Relaxed point defects in Mo2NaYO8 (I-4)

Each is one defect in a periodic cell, named by the atoms that it adds and removes. Nearby atoms may have rearranged, and its site needn't be the most stable one. Unless it was free, the lattice is the bulk crystal's, which may come from another functional.

O in place of one Y atom (Mo10Na5O41Y4, charge -1), loosely relaxed in r2SCAN:
60
Lattice="-7.7755 -2.5918 5.6246 -7.7755 -2.5918 -5.6246 2.5918 -7.7755 5.6246" pbc="T T T"
O -6.444 -4.376 -3.671
Mo -7.772 -5.144 -2.787
Y -5.167 -2.582 -2.778
O -8.608 -3.774 -2.037
O -7.002 -6.089 -1.531
O -5.869 -8.744 -0.986
O -9.671 -6.444 -0.987
O -11.066 -3.928 -0.99
O -6.011 -3.737 -0.861
Mo -5.332 -5.196 -0.161
Na -7.834 -7.737 -0.003
Mo -10.368 -5.184 0.039
Na -2.572 -2.553 0.017
O -3.984 -4.593 0.788
O -1.2 -0.58 0.792
O -3.928 -9.684 1.036
O -11.661 -5.929 1.01
O -6.438 -5.842 1.025
O -9.069 -4.437 0.995
O -11.398 -8.634 1.556
O -6.433 -8.542 1.892
O -3.941 -6.996 1.89
O -9.114 -6.901 1.903
O -6.527 -3.382 1.973
O -1.294 -3.419 1.951
O -3.9 -1.76 1.959
Mo -10.394 -7.86 2.709
Y -7.778 -10.322 2.767
Y -7.8 -5.187 2.847
Y -2.592 -5.224 2.766
Mo -5.184 -7.771 2.876
Mo -5.192 -2.627 2.853
O -9.602 -9.165 3.625
O -0.786 -6.394 3.644
O -4.352 -4.002 3.592
O -4.335 -9.076 3.744
O -11.49 -6.817 3.696
O -6.046 -6.474 3.748
O -9.293 -3.605 3.699
O -12.962 -10.373 3.819
O -11.137 -12.048 4.113
O -7.05 -8.957 4.526
O -1.689 -9.039 4.546
O -3.335 -6.598 4.507
O -8.686 -6.505 4.556
O -12.295 -9.439 4.668
O -6.956 -4.025 4.758
Mo -7.619 -2.569 5.477
Na -10.31 -10.401 5.622
Mo -2.504 -7.789 5.565
Mo -7.869 -7.748 5.575
Na -5.196 -10.227 5.68
Na -5.177 -5.315 5.663
O -3.649 -8.621 6.54
O -9.183 -8.51 6.527
O -1.183 -7.043 6.524
O -6.72 -6.925 6.556
O -6.735 -9.521 7.227
O -9.04 -11.236 7.516
Mo -7.768 -10.294 8.353

O in place of one Y atom (Mo10Na5O41Y4, charge -3), loosely relaxed in r2SCAN:
60
Lattice="-7.7755 -2.5918 5.6246 -7.7755 -2.5918 -5.6246 2.5918 -7.7755 5.6246" pbc="T T T"
O -6.402 -4.403 -3.639
Mo -7.761 -5.159 -2.76
Y -5.14 -2.577 -2.767
O -8.597 -3.805 -1.938
O -7.064 -6.202 -1.591
O -9.69 -6.449 -0.967
O -4.343 -6.23 -0.916
O -11.074 -3.857 -0.943
O -5.924 -3.773 -0.906
Na -7.79 -7.718 -0.007
Mo -10.384 -5.165 0.03
Na -2.576 -2.606 -0.006
Mo -5.214 -5.101 0.051
O -3.957 -9.717 1.048
O -11.685 -5.893 0.977
O -9.066 -4.49 1.005
O -1.175 -0.814 0.96
O -6.434 -5.94 1.063
O -3.985 -4.316 1.099
O -11.398 -8.497 1.72
O -6.407 -8.619 1.826
O -9.038 -6.968 1.908
O -3.933 -6.972 1.885
O -6.524 -3.418 1.963
O -1.301 -3.43 1.995
O -3.932 -1.701 2.042
Y -7.76 -10.344 2.793
Mo -10.327 -7.777 2.843
Mo -5.205 -7.781 2.823
Y -7.79 -5.207 2.826
Y -2.608 -5.188 2.797
Mo -5.208 -2.633 2.885
O -0.85 -6.434 3.601
O -9.52 -9.133 3.713
O -4.314 -9.032 3.724
O -6 -6.469 3.714
O -11.204 -6.449 3.682
O -4.371 -3.94 3.743
O -9.389 -3.746 3.663
O -11.178 -12.02 4.086
O -6.964 -8.911 4.399
O -8.626 -6.567 4.541
O -3.329 -6.539 4.584
O -1.755 -9.061 4.652
O -6.987 -4.067 4.743
O 1.752 -6.421 4.79
Na -10.442 -10.35 5.594
Na -5.129 -10.262 5.626
Mo -7.859 -7.845 5.565
Mo -2.515 -7.771 5.613
Mo -7.702 -2.674 5.564
Na -5.177 -5.329 5.716
O -9.268 -8.469 6.487
O -6.743 -6.957 6.523
O -3.699 -8.56 6.582
O -1.173 -7.04 6.554
O -6.946 -9.626 6.852
O -9.046 -11.234 7.631
Mo -7.674 -10.245 8.314
O -5.995 -9.081 8.964

O in place of one Y atom (Mo10Na5O41Y4, charge -5), loosely relaxed in r2SCAN:
60
Lattice="-7.7755 -2.5918 5.6246 -7.7755 -2.5918 -5.6246 2.5918 -7.7755 5.6246" pbc="T T T"
Mo -7.733 -2.638 -5.486
O -6.441 -4.365 -3.649
Y -5.103 -2.533 -2.796
Mo -7.778 -5.081 -2.688
O -8.54 -3.737 -1.791
O -7.04 -6.214 -1.62
O -11.089 -4.001 -1.014
O -5.929 -3.769 -0.897
O -9.661 -6.392 -0.824
O -4.367 -6.22 -0.8
Na -7.691 -7.749 -0.003
Na -2.518 -2.633 0.013
Mo -5.245 -5.059 0.129
Mo -10.444 -5.143 0.165
O -8.875 -9.612 0.969
O -11.739 -6.06 0.972
O -3.834 -9.619 1.066
O -6.492 -5.934 1.075
O -9.072 -4.407 1.083
O -4.019 -4.263 1.167
O -1.192 -0.863 1.171
O -6.309 -8.604 1.764
O -11.366 -8.552 1.911
O -9.072 -6.954 1.894
O -6.438 -3.457 1.938
O -3.927 -6.921 2.022
O -3.891 -1.677 1.97
O -1.349 -3.343 2.145
Y -2.593 -5.163 2.849
Y -7.709 -10.334 2.858
Mo -5.246 -7.759 2.905
Y -7.813 -5.162 2.898
Mo -5.149 -2.616 2.853
Mo -10.261 -7.751 2.955
O -0.734 -6.479 3.389
O -9.578 -3.904 3.65
O -11.22 -6.452 3.737
O -5.943 -6.336 3.729
O -9.446 -9.133 3.823
O -4.268 -8.971 3.785
O -4.342 -3.91 3.778
O -11.112 -11.905 3.945
O -6.86 -8.714 4.173
O -8.635 -6.621 4.444
O -1.751 -9.031 4.651
O -3.201 -6.464 4.698
O -7.073 -3.951 4.738
O 1.793 -6.636 4.873
Mo -7.941 -7.976 5.573
Na -10.36 -10.36 5.7
Na -5.229 -10.155 5.749
Mo -2.452 -7.765 5.672
Na -5.19 -5.327 5.762
O -7.615 -9.735 6.23
O -9.519 -8.166 6.452
O -6.854 -7.048 6.541
O -3.676 -8.523 6.619
O -8.948 -11.46 7.425
O -5.966 -9.644 7.942
Mo -7.528 -10.325 8.165

O in place of one Y atom (Mo10Na5O41Y4, charge -2, atomic moments summing to 0.9 μB), loosely relaxed in r2SCAN:
60
Lattice="-7.7755 -2.5918 5.6246 -7.7755 -2.5918 -5.6246 2.5918 -7.7755 5.6246" pbc="T T T"
O -6.447 -4.38 -3.677
Y -5.194 -2.563 -2.863
Mo -7.788 -5.152 -2.781
O -8.635 -3.849 -1.922
O -7.02 -6.145 -1.573
O -9.687 -6.487 -1.012
O -11.101 -3.9 -1.032
O -6.033 -3.697 -0.931
O -4.561 -6.856 -0.525
Na -7.716 -7.823 -0.069
Na -2.59 -2.596 -0.063
Mo -10.389 -5.186 -0.04
Mo -5.455 -5.016 0.085
O -11.7 -5.904 0.9
O -3.973 -4.506 0.862
O -3.914 -9.632 0.972
O -6.588 -5.983 1.046
O -9.115 -4.491 0.973
O -1.211 -0.868 1.047
O -11.371 -8.549 1.534
O -6.38 -3.611 1.687
O -6.419 -8.633 1.867
O -9.013 -6.987 1.866
O -3.943 -6.968 1.934
O -3.795 -1.809 1.888
O -1.263 -3.503 1.975
Mo -10.353 -7.8 2.703
Mo -5.171 -2.624 2.676
Y -7.779 -10.359 2.775
Y -7.833 -5.209 2.839
Y -2.589 -5.24 2.799
Mo -5.205 -7.795 2.852
O -11.245 -6.472 3.541
O -4.37 -3.927 3.585
O -9.614 -9.13 3.656
O -4.361 -9.072 3.747
O -6.075 -6.525 3.742
O -0.845 -6.445 3.688
O -9.515 -3.891 3.678
O -12.314 -8.57 4.095
O -1.757 -9.004 4.523
O -7.051 -9.02 4.55
O -3.39 -6.586 4.56
O -8.653 -6.547 4.571
O -7.023 -3.974 4.623
O 1.763 -6.698 4.672
Na -10.301 -10.507 5.586
Mo -7.866 -7.796 5.586
Mo -2.523 -7.78 5.581
Na -5.225 -5.278 5.632
Mo -7.764 -2.683 5.62
Na -5.239 -10.224 5.659
O -1.18 -7.073 6.522
O -6.68 -7.001 6.548
O -3.603 -8.695 6.588
O -9.174 -8.547 6.551
O -6.7 -9.635 7.339
O -9.082 -11.209 7.496
Mo -7.805 -10.371 8.427
O -3.362 -9.336 9.384

O in place of one Y atom (Mo10Na5O41Y4, charge -4, atomic moments summing to 0.8 μB), loosely relaxed in r2SCAN:
60
Lattice="-7.7755 -2.5918 5.6246 -7.7755 -2.5918 -5.6246 2.5918 -7.7755 5.6246" pbc="T T T"
Mo -7.721 -2.665 -5.494
O -6.441 -4.348 -3.67
Y -5.134 -2.528 -2.77
Mo -7.776 -5.104 -2.728
O -8.557 -3.782 -1.817
O -7.023 -6.194 -1.634
O -11.051 -3.928 -0.982
O -9.628 -6.474 -0.896
O -5.913 -3.75 -0.891
O -4.343 -6.201 -0.843
Na -7.665 -7.78 -0.042
Na -2.559 -2.597 0.035
Mo -10.382 -5.191 0.058
Mo -5.229 -5.064 0.104
O -8.903 -9.613 0.962
O -11.684 -5.94 0.992
O -3.856 -9.615 1.079
O -6.473 -5.935 1.054
O -9.095 -4.482 1.055
O -3.997 -4.285 1.158
O -1.195 -0.874 1.157
O -6.353 -8.609 1.814
O -11.374 -8.509 1.808
O -9.029 -6.971 1.929
O -3.948 -6.931 1.985
O -6.448 -3.461 1.955
O -3.868 -1.701 1.988
O -1.328 -3.396 2.089
Y -7.728 -10.346 2.833
Y -2.596 -5.181 2.84
Mo -10.294 -7.752 2.906
Mo -5.232 -7.761 2.895
Y -7.789 -5.162 2.864
Mo -5.143 -2.619 2.859
O -0.755 -6.443 3.556
O -11.212 -6.432 3.703
O -5.982 -6.376 3.729
O -9.556 -3.885 3.653
O -9.47 -9.108 3.798
O -4.3 -8.991 3.793
O -4.317 -3.896 3.796
O -11.083 -11.917 3.968
O -6.907 -8.776 4.274
O -8.646 -6.558 4.512
O -1.747 -9.024 4.652
O -3.271 -6.495 4.66
O -7.059 -3.974 4.732
O 1.805 -6.674 4.845
Mo -7.928 -7.886 5.548
Na -10.45 -10.357 5.659
Na -5.179 -10.203 5.749
Mo -2.475 -7.754 5.659
Na -5.186 -5.283 5.738
O -7.42 -9.769 6.428
O -9.424 -8.322 6.465
O -6.829 -7.013 6.53
O -3.652 -8.551 6.63
O -9.08 -11.243 7.541
O -6.031 -9.578 7.888
Mo -7.658 -10.32 8.288

O in place of one Mo atom (Mo9Na5O41Y5, charge +2), loosely relaxed in r2SCAN:
60
Lattice="-7.7755 -2.5918 5.6246 -7.7755 -2.5918 -5.6246 2.5918 -7.7755 5.6246" pbc="T T T"
O -9.022 -3.119 -4.525
O -6.537 -4.366 -3.779
Y -5.129 -2.751 -2.959
Mo -7.8 -5.161 -2.817
O -6.972 -6.467 -1.942
O -8.594 -3.885 -1.868
O -4.529 -6.52 -1.064
O -9.528 -6.381 -1.007
O -11.182 -3.965 -1.018
O -5.92 -4.002 -0.995
Na -7.881 -7.865 -0.059
Mo -5.353 -5.371 -0.037
Mo -10.381 -5.189 -0.011
Na -7.767 -2.627 0.016
Na -2.533 -2.628 -0.019
O -6.702 -6.058 0.85
O -3.861 -9.608 0.95
O -11.594 -6.043 0.954
O -3.896 -4.618 1.028
O -9.167 -4.406 1.017
O -4.008 -6.025 1.504
O -6.417 -3.59 1.839
O -11.627 -8.676 1.892
O -9.104 -7.027 1.868
O -1.303 -3.356 1.87
O -3.942 -1.891 1.859
O -6.057 -8.187 2.259
Mo -10.364 -7.838 2.817
Y -7.92 -5.179 2.765
Mo -5.213 -2.687 2.801
Y -7.872 -10.48 2.87
Y -2.468 -5.116 2.925
O -5.363 -7.419 2.994
O -6.034 -6.49 3.629
O -11.18 -6.555 3.727
O -9.639 -3.894 3.743
O -9.547 -9.104 3.763
O -0.936 -6.606 3.765
O -4.342 -3.892 3.764
O -3.276 -8.849 3.982
O -7.001 -9.095 4.566
O -1.92 -9.114 4.579
O -8.509 -6.569 4.583
O -7.111 -3.896 4.607
O 1.815 -6.477 4.665
O -3.379 -6.278 4.782
Mo -12.929 -12.924 5.613
Na -10.404 -10.372 5.61
Mo -7.774 -7.844 5.583
Mo -2.742 -7.672 5.624
Na -5.243 -5.155 5.625
O -6.507 -7.061 6.536
O -3.925 -8.522 6.6
O -1.353 -7.134 6.599
O -8.996 -8.543 6.667
O -9.062 -11.264 7.447
O -6.543 -9.57 7.536
Mo -7.844 -10.414 8.406
Y -5.242 -7.829 8.402
O -3.491 -9.187 9.306

O in place of one Mo atom (Mo9Na5O41Y5, charge +4, atomic moments summing to 1.7 μB), loosely relaxed in r2SCAN:
60
Lattice="-7.7755 -2.5918 5.6246 -7.7755 -2.5918 -5.6246 2.5918 -7.7755 5.6246" pbc="T T T"
Y -5.198 -2.753 -3.104
Mo -7.789 -5.106 -2.783
O -8.614 -3.816 -1.921
O -6.821 -6.335 -1.814
O -6.041 -3.937 -1.171
O -9.456 -6.349 -1.005
O -11.176 -3.964 -1.028
Mo -5.55 -5.431 -0.316
Na -7.866 -7.885 -0.052
Mo -10.39 -5.189 -0.027
Na -7.851 -2.627 0.048
Na -2.403 -2.56 0.019
O -4.001 -4.471 0.73
O -6.73 -6.05 0.807
O -3.927 -9.572 0.886
O -11.611 -6.085 0.908
O -9.226 -4.373 1.024
O -1.296 -0.53 1.016
O -9.142 -9.511 1.118
O -4.115 -5.65 1.359
O -11.554 -8.822 1.734
O -14.389 -6.946 1.759
O -6.38 -3.551 1.788
O -9.087 -6.943 1.903
O -1.253 -3.364 1.937
O -3.957 -1.784 1.869
Mo -10.347 -7.826 2.748
Y -7.89 -5.125 2.739
Mo -5.213 -2.642 2.784
Y -7.843 -10.407 2.88
O -5.381 -8.97 2.861
Y -2.425 -5.102 2.992
O -5.153 -7.749 3.183
O -6.184 -6.982 3.248
O -11.263 -6.612 3.627
O -9.653 -3.892 3.715
O -4.302 -3.891 3.668
O -9.556 -9.004 3.786
O -0.939 -6.622 3.8
O -2.911 -8.932 4.284
O -12.234 -9.158 4.526
O -7.112 -3.888 4.549
O -8.428 -6.522 4.602
O 1.749 -6.486 4.602
O -7.077 -9.113 4.683
O -3.454 -6.305 4.725
O -1.783 -8.985 4.992
Na -10.368 -10.411 5.546
Na -5.339 -5.143 5.535
Mo -7.816 -7.817 5.656
Mo -2.867 -7.448 5.913
O -3.996 -8.604 6.621
O -6.534 -7.048 6.604
O -9.117 -8.483 6.698
O -9.167 -11.255 7.517
O -6.617 -9.553 7.49
Mo -7.868 -10.407 8.4
Y -5.27 -7.888 8.404
O -3.51 -9.195 9.333
Mo -5.204 -10.334 11.161

O in place of one Mo atom (Mo9Na5O41Y5, charge -2, atomic moments summing to 1.7 μB), loosely relaxed in r2SCAN:
60
Lattice="-7.7755 -2.5918 5.6246 -7.7755 -2.5918 -5.6246 2.5918 -7.7755 5.6246" pbc="T T T"
Mo -7.748 -5.144 -2.848
Y -5.238 -2.51 -2.814
O -6.973 -6.501 -1.967
O -8.619 -3.841 -1.99
O -5.962 -3.999 -1.086
O -4.442 -6.46 -0.997
O -9.606 -6.386 -1.043
O -11.144 -3.897 -0.895
Na -2.555 -2.603 -0.08
Na -7.848 -7.827 0.045
Mo -10.361 -5.184 0.035
Mo -5.168 -5.176 -0.001
Na -7.813 -2.611 0.007
O -1.33 -0.588 0.638
O -6.482 -5.961 0.9
O -3.886 -4.338 0.891
O -11.619 -5.951 1.039
O -9.034 -4.472 0.955
O -3.938 -9.156 1.536
O -6.387 -3.427 1.692
O -9.136 -6.983 1.848
O -14.281 -6.916 1.844
O -1.242 -3.296 1.798
O -11.711 -8.599 1.935
O -3.954 -6.689 1.917
O -6.561 -8.743 2.026
O -3.979 -1.795 2.112
Mo -5.024 -8.028 2.658
Mo -10.398 -7.781 2.808
Y -7.622 -5.304 2.789
Y -2.617 -5.177 2.789
Y -7.869 -10.371 2.859
Mo -5.353 -2.657 2.907
O -5.974 -6.694 3.555
O -11.179 -6.513 3.746
O -0.903 -6.524 3.733
O -9.407 -4.002 3.69
O -4.312 -3.922 3.721
O -9.569 -9.045 3.755
O -4.29 -8.936 4.031
O -6.496 -3.911 4.233
O -1.759 -9.038 4.646
O -8.483 -6.55 4.563
O -7.086 -9.182 4.734
O 1.446 -6.726 4.709
O -3.317 -6.431 4.715
O 2.098 -7.641 5.546
Mo -7.749 -7.798 5.599
Mo -2.643 -7.796 5.606
Na -5.183 -5.209 5.624
Na -10.46 -10.395 5.738
O -9.035 -8.45 6.62
O -6.475 -7.046 6.585
O -3.875 -8.512 6.66
O -1.419 -7.073 6.674
O -8.897 -11.209 7.573
O -6.478 -9.539 7.605
Y -5.202 -7.773 8.46
Mo -7.685 -10.402 8.581
O -3.585 -9.081 9.361

O in place of one Mo atom (Mo9Na5O41Y5, charge -4), loosely relaxed in r2SCAN:
60
Lattice="-7.7755 -2.5918 5.6246 -7.7755 -2.5918 -5.6246 2.5918 -7.7755 5.6246" pbc="T T T"
O -6.509 -4.263 -3.797
Mo -7.768 -5.119 -2.905
Y -5.192 -2.447 -2.837
O -6.899 -6.416 -2.03
O -8.615 -3.919 -1.903
O -5.871 -3.95 -1.058
O -9.451 -6.426 -1.017
O -4.43 -6.394 -1.011
O -11.121 -3.797 -0.87
Mo -10.354 -5.193 -0.081
Na -2.48 -2.629 -0.118
Na -7.821 -7.779 0.023
Mo -5.13 -5.138 0.048
Na -7.795 -2.613 0.022
O -6.497 -5.953 0.863
O -9.07 -4.482 0.894
O -3.803 -4.294 0.874
O -11.574 -5.909 1.017
O -1.528 -0.942 1.06
O -3.867 -9.099 1.474
O -6.313 -3.477 1.657
O -9.073 -6.974 1.842
O -4.022 -6.608 1.829
O -1.214 -3.445 1.819
O -11.712 -8.538 1.871
O -6.521 -8.737 1.981
O -4.175 -1.724 2.225
Mo -5.005 -8.028 2.601
Y -7.881 -10.457 2.789
Mo -10.367 -7.75 2.756
Y -7.579 -5.237 2.784
Y -2.596 -5.131 2.793
Mo -5.485 -2.745 3.078
O -5.936 -6.72 3.554
O -9.386 -4.124 3.61
O -9.582 -9.016 3.722
O -11.14 -6.471 3.681
O -0.867 -6.363 3.662
O -4.038 -3.709 3.823
O -4.263 -8.969 3.965
O -6.504 -3.919 4.147
O -8.463 -6.571 4.53
O -7.053 -9.189 4.687
O -1.727 -9.009 4.698
O -3.315 -6.456 4.652
O 0.903 -7.161 4.964
Na -5.166 -5.146 5.508
Mo -7.739 -7.824 5.558
Mo -2.659 -7.782 5.612
Na -10.43 -10.341 5.689
O 1.819 -7.975 5.71
O -9.036 -8.5 6.536
O -6.47 -7.045 6.543
O -3.958 -8.481 6.591
O -1.498 -7.001 6.697
O -8.902 -11.146 7.741
O -6.393 -9.541 7.708
Y -5.164 -7.677 8.377
Mo -7.61 -10.373 8.723
O -3.742 -9.052 9.384

O in place of one Mo atom (Mo9Na5O41Y5, charge -6), loosely relaxed in r2SCAN:
60
Lattice="-7.7755 -2.5918 5.6246 -7.7755 -2.5918 -5.6246 2.5918 -7.7755 5.6246" pbc="T T T"
O -6.425 -4.402 -3.588
Mo -7.876 -5.245 -2.924
Y -5.156 -2.602 -2.617
O -7.074 -6.531 -2.014
O -8.587 -4.062 -1.808
O -9.719 -6.504 -0.966
O -5.701 -4.016 -0.852
O -11.048 -3.849 -0.915
Na -7.865 -7.912 -0.09
Mo -10.362 -5.187 0.023
Na -7.669 -2.709 -0.003
Na -2.563 -2.636 0.04
Mo -5.066 -5.425 0.153
Mo -5.305 -10.15 0.309
O -6.6 -6.032 0.735
O -9.04 -4.544 0.993
O -3.823 -9.572 1.1
O -11.6 -5.933 1.074
O -3.795 -6.438 1.164
O -1.104 -1.185 1.199
O -4.228 -4.063 1.255
O -6.525 -9.123 1.414
O -11.659 -8.604 1.814
O -9.073 -7.097 1.849
O -1.426 -3.627 1.943
O -6.646 -3.415 2.044
O -3.811 -1.743 1.974
Y -7.716 -10.396 2.639
Mo -5.206 -2.572 2.727
Mo -10.378 -7.858 2.775
Y -3.028 -5.233 2.788
Y -7.562 -5.289 2.948
O -5.477 -6.012 3.05
O -9.521 -9.168 3.623
O -0.873 -6.467 3.607
O -11.11 -6.535 3.705
O -9.428 -3.943 3.655
O -4.453 -3.648 3.913
O -3.852 -9.091 4.151
O -12.225 -8.986 4.342
O -6.162 -6.256 4.347
O -6.902 -9.081 4.46
O -1.435 -8.987 4.488
O 1.863 -6.516 4.538
O -8.649 -6.624 4.558
O -3.365 -6.464 4.655
O -7.182 -3.652 4.871
Mo -2.793 -7.989 5.347
Mo -7.642 -7.811 5.456
Na -10.301 -10.399 5.557
Na -5.201 -4.954 5.794
O -8.857 -8.639 6.382
O -1.501 -7.27 6.447
O -3.822 -8.657 6.713
O -6.556 -7.061 6.678
O -8.986 -11.224 7.463
O -6.522 -9.62 7.509
Y -5.205 -7.835 8.406
Mo -7.779 -10.43 8.487
O -3.354 -9.023 9.276

O in place of one Mo atom (Mo9Na5O41Y5, charge +3, atomic moments summing to 2.6 μB), loosely relaxed in r2SCAN:
60
Lattice="-7.7755 -2.5918 5.6246 -7.7755 -2.5918 -5.6246 2.5918 -7.7755 5.6246" pbc="T T T"
Y -5.146 -2.77 -3.09
Mo -7.763 -5.127 -2.817
O -8.535 -3.816 -1.936
O -6.784 -6.324 -1.834
O -5.976 -3.906 -1.16
O -9.405 -6.37 -1.001
O -11.09 -3.957 -1.017
Mo -5.501 -5.404 -0.319
Na -7.786 -7.906 0.045
Mo -10.343 -5.211 -0.023
Na -2.434 -2.589 0.029
Na -7.836 -2.656 0.084
O -6.746 -5.954 0.742
O -4 -4.502 0.83
O -11.593 -6.092 0.902
O -3.952 -9.58 1.017
O -9.19 -4.409 1.046
O -1.275 -0.661 1.016
O -9.115 -9.578 1.083
O -4.102 -5.717 1.393
O -14.334 -6.976 1.749
O -11.529 -8.837 1.752
O -6.367 -3.532 1.848
O -3.945 -1.782 1.846
O -9.116 -6.958 1.903
O -1.249 -3.394 1.936
O -6.596 -8.369 2.175
Mo -10.337 -7.852 2.776
O -5.593 -7.748 2.815
Y -7.819 -5.198 2.788
Mo -5.164 -2.631 2.807
Y -7.742 -10.354 2.882
Y -2.41 -5.131 3.006
O -5.922 -6.534 3.295
O -11.235 -6.636 3.678
O -9.638 -3.937 3.749
O -4.239 -3.865 3.695
O -9.509 -9.035 3.782
O -0.909 -6.651 3.836
O -3.095 -8.917 4.204
O -12.205 -9.166 4.53
O -8.43 -6.569 4.636
O 1.79 -6.522 4.646
O -7.066 -3.87 4.587
O -3.417 -6.314 4.749
O -7.027 -9.123 4.764
O -1.917 -9.04 4.82
Na -5.325 -5.215 5.487
Na -10.342 -10.432 5.582
Mo -7.795 -7.847 5.703
Mo -2.843 -7.486 5.909
O -3.983 -8.614 6.65
O -9.097 -8.535 6.736
O -6.532 -7.063 6.673
O -9.124 -11.279 7.532
O -6.574 -9.588 7.547
Mo -7.837 -10.442 8.443
Y -5.239 -7.905 8.446
O -3.441 -9.171 9.37
Mo -5.176 -10.359 11.236

O in place of one Mo atom (Mo9Na5O41Y5, charge +1, atomic moments summing to 0.9 μB), loosely relaxed in r2SCAN:
60
Lattice="-7.7755 -2.5918 5.6246 -7.7755 -2.5918 -5.6246 2.5918 -7.7755 5.6246" pbc="T T T"
Y -5.126 -2.745 -2.955
Mo -7.779 -5.166 -2.835
O -6.968 -6.482 -1.964
O -8.534 -3.859 -1.895
O -4.531 -6.502 -0.99
O -9.501 -6.358 -0.997
O -5.887 -3.969 -1.009
O -11.11 -3.919 -1.005
Na -7.817 -7.872 0.004
Mo -5.338 -5.311 0.018
Mo -10.359 -5.167 0.001
Na -7.75 -2.632 0.027
Na -2.509 -2.623 -0.006
O -6.751 -5.978 0.783
O -11.607 -6.01 0.939
O -3.911 -9.608 0.989
O -3.847 -4.475 1.016
O -9.143 -4.398 1.041
O -1.248 -0.687 1.022
O -4.154 -5.812 1.632
O -14.279 -6.974 1.83
O -6.357 -3.578 1.824
O -11.647 -8.653 1.93
O -9.137 -6.994 1.854
O -1.292 -3.363 1.875
O -3.913 -1.811 1.868
O -6.529 -8.478 2.088
Mo -10.361 -7.814 2.827
O -5.605 -7.787 2.794
Y -7.838 -5.228 2.769
Mo -5.171 -2.641 2.791
Y -7.768 -10.384 2.856
Y -2.448 -5.107 2.938
O -6.102 -6.727 3.443
O -11.169 -6.529 3.735
O -9.53 -9.082 3.763
O -0.927 -6.619 3.793
O -9.605 -3.909 3.75
O -4.295 -3.823 3.77
O -3.259 -8.815 3.968
O -1.911 -9.099 4.576
O -8.502 -6.582 4.601
O -7.055 -3.887 4.585
O -7.017 -9.147 4.707
O 1.814 -6.516 4.656
O -3.385 -6.254 4.787
Na -10.373 -10.39 5.613
Mo -7.774 -7.846 5.631
Mo -2.736 -7.652 5.612
Na -5.248 -5.181 5.585
Mo -7.753 -2.595 5.61
O -3.917 -8.494 6.603
O -6.503 -7.052 6.575
O -1.364 -7.106 6.595
O -9.026 -8.539 6.7
O -9.044 -11.256 7.468
O -6.528 -9.562 7.569
Mo -7.816 -10.419 8.437
Y -5.235 -7.822 8.432
O -3.464 -9.157 9.305

O in place of one Mo atom (Mo9Na5O41Y5, charge -1, atomic moments summing to 0.8 μB), loosely relaxed in r2SCAN:
60
Lattice="-7.7755 -2.5918 5.6246 -7.7755 -2.5918 -5.6246 2.5918 -7.7755 5.6246" pbc="T T T"
O -6.505 -4.251 -3.768
Mo -7.744 -5.122 -2.857
Y -5.195 -2.533 -2.798
O -6.96 -6.458 -1.954
O -8.641 -3.852 -1.988
O -5.976 -3.971 -1.065
O -4.449 -6.465 -1.004
O -9.609 -6.411 -1.021
O -11.149 -3.916 -0.911
Na -2.58 -2.6 -0.053
Mo -10.364 -5.193 0.032
Mo -5.194 -5.187 -0.02
Na -7.838 -7.835 0.057
O -1.288 -0.583 0.589
O -3.898 -4.457 0.935
O -11.62 -5.95 1.042
O -6.431 -6.011 0.955
O -9.046 -4.46 0.96
O -3.917 -9.123 1.382
O -6.395 -3.441 1.687
O -1.229 -3.3 1.798
O -11.685 -8.603 1.932
O -9.135 -6.973 1.866
O -6.545 -8.745 2.014
O -3.835 -6.905 1.967
O -3.975 -1.816 2.074
Mo -5.12 -7.953 2.754
Mo -10.392 -7.779 2.822
Y -7.681 -5.234 2.779
Y -2.595 -5.187 2.823
Y -7.885 -10.384 2.873
Mo -5.338 -2.679 2.89
O -5.964 -6.629 3.611
O -9.449 -3.979 3.687
O -4.312 -3.946 3.701
O -9.569 -9.045 3.772
O -11.197 -6.508 3.752
O -0.895 -6.532 3.759
O -4.347 -9.023 3.94
O -6.545 -3.89 4.239
O -1.801 -9.047 4.648
O -8.478 -6.536 4.577
O -7.076 -9.121 4.721
O 1.513 -6.684 4.721
O -3.336 -6.466 4.704
O 2.151 -7.631 5.516
Na -10.409 -10.366 5.626
Na -5.232 -10.381 5.633
Mo -7.761 -7.775 5.633
Mo -2.629 -7.791 5.628
Na -5.185 -5.176 5.642
O -9.039 -8.463 6.649
O -3.894 -8.514 6.628
O -6.483 -7.013 6.606
O -1.401 -7.068 6.692
O -8.936 -11.205 7.561
O -6.494 -9.528 7.594
Y -5.198 -7.784 8.462
Mo -7.714 -10.391 8.552
O -3.553 -9.081 9.328
